Relaxed structures: F-43m SiGe(110) on Fd-3m Bi2Sn2O7(110)

4 cells of SiGe(110) on 1 of Bi2Sn2O7(110), with [1-10] along [1-10]; the film is strained by −4.1% and −4.1% in the plane and +2.9% along its normal. The learned potential PET-MAD placed the film on the substrate, for up to three pairs of terminations. DFT then relaxed up to 6 Å on each side of the interface, with the rest of the substrate held and the rest of the film rigid, and the same atoms of each slab alone.

The interface (Bi20Ge48H8O70Si48Sn20), relaxed in r2SCAN+rVV10:
214
Lattice="7.5026 0 0 0 10.6103 0 0 0 60.48" pbc="T T F"
O 1.162 7.92 7.896
O 5.667 8.4 7.966
Bi 3.982 9.717 8.283
Sn 7.355 9.354 8.449
O 1.327 0.117 8.646
O 5.915 0.245 8.71
Bi 1.624 6.994 9.72
O 3.705 0.93 9.841
O 3.426 8.52 9.955
O 4.085 4.672 10.172
Sn 1.729 1.243 10.25
O 7.471 2.264 10.27
O 7.377 5.555 10.316
O 0.13 8.498 10.282
Sn 5.66 1.369 10.361
Bi 5.396 6.329 10.396
O 2.171 2.694 11.647
O 1.603 10.588 11.819
O 5.955 10.568 11.756
O 5.252 2.572 11.894
Bi 0.252 4.082 11.986
Sn 3.759 3.959 12.055
Bi 3.635 9.12 12.187
Sn 7.491 9.263 12.166
O 5.225 5.378 12.435
O 2.199 5.226 12.501
O 1.601 8.015 12.508
O 5.96 7.955 12.475
O 3.751 0 13.994
Bi 1.876 1.326 13.994
Bi 5.627 1.326 13.994
O 0 2.653 13.994
O 3.751 3.116 13.994
O 0 5.769 13.994
Sn 1.876 6.631 13.994
Sn 5.627 6.631 13.994
O 3.751 7.494 13.994
O 0 10.147 13.994
O 2.203 5.305 15.542
O 5.299 5.305 15.542
O 1.548 7.958 15.542
O 5.955 7.958 15.542
Bi 0 3.979 15.87
Sn 3.751 3.979 15.87
Sn 0 9.284 15.87
Bi 3.751 9.284 15.87
O 1.548 0 16.198
O 5.955 0 16.198
O 2.203 2.653 16.198
O 5.299 2.653 16.198
O 3.751 0.463 17.746
Sn 1.876 1.326 17.746
Sn 5.627 1.326 17.746
O 0 2.189 17.746
O 3.751 4.842 17.746
O 0 5.305 17.746
Bi 1.876 6.631 17.746
Bi 5.627 6.631 17.746
O 3.751 7.958 17.746
O 0 8.421 17.746
O 1.548 0 19.294
O 5.955 0 19.294
O 2.203 2.653 19.294
O 5.299 2.653 19.294
Bi 0 3.979 19.621
Sn 3.751 3.979 19.621
Sn 0 9.284 19.621
Bi 3.751 9.284 19.621
O 2.203 5.305 19.949
O 5.299 5.305 19.949
O 1.548 7.958 19.949
O 5.955 7.958 19.949
Bi 5.429 1.523 21.433
Bi 1.731 1.13 21.548
O 7.335 2.677 21.49
O 3.805 3.159 21.507
O 0.021 5.78 21.51
Sn 1.876 6.621 21.503
Sn 5.653 6.617 21.467
O 0.147 10.079 21.518
O 3.608 10.497 21.54
O 3.751 7.481 21.593
O 5.311 5.212 22.875
O 5.986 8.081 22.868
O 2.228 5.398 23.132
O 1.423 7.877 23.162
Sn 3.742 4.035 23.421
Bi 7.296 4.138 23.366
Bi 4.054 8.948 23.368
Sn 7.498 9.341 23.441
O 5.341 2.644 23.582
O 1.441 0.152 23.676
O 2.215 2.748 23.711
O 5.88 10.551 23.734
O 7.1 5.767 24.922
O 3.968 7.381 24.93
Sn 5.72 1.401 25.109
Bi 1.515 6.818 25.103
Sn 1.788 1.478 25.156
O 7.465 2.354 25.314
O 4.105 4.436 25.361
O 0.156 8.608 25.396
O 3.778 1.181 25.664
Bi 5.22 6.058 26.004
O 1.64 0.112 26.579
O 5.954 0.1 26.599
Bi 3.797 9.931 26.985
Sn 0.049 9.575 27.246
O 1.627 8.231 27.81
O 5.974 8.321 27.925
Si 1.874 2.388 28.98
Ge 0.019 5.551 28.983
Si 1.682 7.239 29.116
Si 5.931 7.303 29.213
Ge 0.233 0.661 29.278
Ge 3.626 0.803 29.283
Ge 3.808 6.329 29.518
Si 5.71 1.709 29.674
Ge 1.916 3.289 31.211
Si 0.095 4.756 31.242
Ge 1.922 8.556 31.205
Si 3.789 10.009 31.238
Ge 5.703 3.377 31.325
Si 3.771 4.738 31.29
Ge 5.668 8.609 31.257
Si 0.057 10.02 31.312
Ge 3.785 0.644 33.278
Ge 0.064 0.683 33.312
Si 5.66 2.041 33.309
Si 1.943 2.08 33.264
Ge 0.052 5.973 33.28
Ge 3.805 5.986 33.316
Si 1.925 7.37 33.279
Si 5.683 7.367 33.286
Ge 1.928 3.321 35.301
Ge 5.679 3.321 35.301
Si 0.053 4.706 35.301
Si 3.804 4.706 35.301
Ge 1.928 8.626 35.301
Ge 5.679 8.626 35.301
Si 0.053 10.012 35.301
Si 3.804 10.012 35.301
Ge 0.052 0.668 37.313
Ge 3.803 0.668 37.313
Si 1.929 2.054 37.313
Si 5.68 2.054 37.313
Ge 0.052 5.973 37.313
Ge 3.803 5.973 37.313
Si 1.929 7.359 37.313
Si 5.68 7.359 37.313
Ge 1.928 3.321 39.325
Ge 5.679 3.321 39.325
Si 0.053 4.706 39.325
Si 3.804 4.706 39.325
Ge 1.928 8.626 39.325
Ge 5.679 8.626 39.325
Si 0.053 10.012 39.325
Si 3.804 10.012 39.325
Ge 0.052 0.668 41.337
Ge 3.803 0.668 41.337
Si 1.929 2.054 41.337
Si 5.68 2.054 41.337
Ge 0.052 5.973 41.337
Ge 3.803 5.973 41.337
Si 1.929 7.359 41.337
Si 5.68 7.359 41.337
Ge 1.928 3.321 43.349
Ge 5.679 3.321 43.349
Si 0.053 4.706 43.349
Si 3.804 4.706 43.349
Ge 1.928 8.626 43.349
Ge 5.679 8.626 43.349
Si 0.053 10.012 43.349
Si 3.804 10.012 43.349
Ge 0.052 0.668 45.361
Ge 3.803 0.668 45.361
Si 1.929 2.054 45.361
Si 5.68 2.054 45.361
Ge 0.052 5.973 45.361
Ge 3.803 5.973 45.361
Si 1.929 7.359 45.361
Si 5.68 7.359 45.361
Ge 1.93 3.323 47.366
Ge 5.681 3.323 47.366
Si 0.054 4.708 47.37
Si 3.805 4.708 47.37
Ge 1.93 8.628 47.366
Ge 5.681 8.628 47.366
Si 0.054 10.013 47.37
Si 3.805 10.013 47.37
Ge 0.056 0.67 49.374
Ge 3.807 0.67 49.374
Si 1.931 2.066 49.379
Si 5.682 2.066 49.379
Ge 0.056 5.975 49.374
Ge 3.807 5.975 49.374
Si 1.931 7.371 49.379
Si 5.682 7.371 49.379
Ge 1.931 3.339 51.377
Ge 5.682 3.339 51.377
Si 0.056 4.719 51.385
Si 3.807 4.719 51.385
Ge 1.931 8.644 51.377
Ge 5.682 8.644 51.377
Si 0.056 10.024 51.385
Si 3.807 10.024 51.385
H 0.057 0.363 52.535
H 3.808 0.363 52.535
H 0.057 5.668 52.535
H 3.808 5.668 52.535
H 1.932 2.374 52.569
H 5.683 2.374 52.569
H 1.932 7.679 52.569
H 5.683 7.679 52.569

The strained slab of F-43m SiGe(110) alone (Ge48H8Si48), relaxed in r2SCAN+rVV10:
104
Lattice="7.5026 0 0 0 10.6103 0 0 0 38.4" pbc="T T F"
Ge 0.359 0.275 7.351
Ge 4.11 0.275 7.35
Ge 3.523 5.582 7.353
Ge 7.274 5.582 7.354
Si 2.271 1.463 8.208
Si 6.022 1.463 8.207
Si 1.612 6.77 8.211
Si 5.363 6.769 8.212
Si 0.236 4.697 9.657
Si 3.987 4.698 9.656
Si 3.649 10.005 9.655
Si 7.4 10.005 9.655
Ge 2.104 3.252 9.761
Ge 5.854 3.252 9.761
Ge 1.781 8.56 9.762
Ge 5.532 8.56 9.762
Ge 0.052 0.599 11.737
Ge 3.803 0.599 11.737
Ge 0.081 5.905 11.737
Ge 3.832 5.905 11.737
Si 1.942 2.001 11.79
Si 5.693 2.001 11.79
Si 1.942 7.306 11.79
Si 5.694 7.306 11.79
Ge 1.941 3.272 13.78
Ge 5.692 3.272 13.78
Si 0.066 4.658 13.78
Si 3.817 4.658 13.78
Ge 1.941 8.578 13.78
Ge 5.692 8.578 13.78
Si 0.066 9.963 13.78
Si 3.817 9.963 13.78
Ge 0.065 0.62 15.792
Ge 3.816 0.62 15.792
Si 1.942 2.006 15.792
Si 5.693 2.006 15.792
Ge 0.065 5.925 15.792
Ge 3.816 5.925 15.792
Si 1.942 7.311 15.792
Si 5.693 7.311 15.792
Ge 1.941 3.272 17.804
Ge 5.692 3.272 17.804
Si 0.066 4.658 17.804
Si 3.817 4.658 17.804
Ge 1.941 8.578 17.804
Ge 5.692 8.578 17.804
Si 0.066 9.963 17.804
Si 3.817 9.963 17.804
Ge 0.065 0.62 19.816
Ge 3.816 0.62 19.816
Si 1.942 2.006 19.816
Si 5.693 2.006 19.816
Ge 0.065 5.925 19.816
Ge 3.816 5.925 19.816
Si 1.942 7.311 19.816
Si 5.693 7.311 19.816
Ge 1.941 3.272 21.828
Ge 5.692 3.272 21.828
Si 0.066 4.658 21.828
Si 3.817 4.658 21.828
Ge 1.941 8.578 21.828
Ge 5.692 8.578 21.828
Si 0.066 9.963 21.828
Si 3.817 9.963 21.828
Ge 0.065 0.62 23.84
Ge 3.816 0.62 23.84
Si 1.942 2.006 23.84
Si 5.693 2.006 23.84
Ge 0.065 5.925 23.84
Ge 3.816 5.925 23.84
Si 1.942 7.311 23.84
Si 5.693 7.311 23.84
Ge 1.943 3.275 25.845
Ge 5.694 3.275 25.845
Si 0.067 4.66 25.849
Si 3.818 4.66 25.849
Ge 1.943 8.58 25.845
Ge 5.694 8.58 25.845
Si 0.067 9.965 25.849
Si 3.818 9.965 25.849
Ge 0.069 0.622 27.853
Ge 3.82 0.622 27.853
Si 1.944 2.018 27.858
Si 5.695 2.018 27.858
Ge 0.069 5.927 27.853
Ge 3.82 5.927 27.853
Si 1.944 7.323 27.858
Si 5.695 7.323 27.858
Ge 1.944 3.291 29.856
Ge 5.695 3.291 29.856
Si 0.069 4.671 29.864
Si 3.82 4.671 29.864
Ge 1.944 8.596 29.856
Ge 5.695 8.596 29.856
Si 0.069 9.976 29.864
Si 3.82 9.976 29.864
H 0.07 0.315 31.014
H 3.821 0.315 31.014
H 1.945 2.325 31.049
H 5.696 2.325 31.049
H 0.07 5.62 31.014
H 3.821 5.62 31.014
H 1.945 7.631 31.049
H 5.696 7.631 31.049
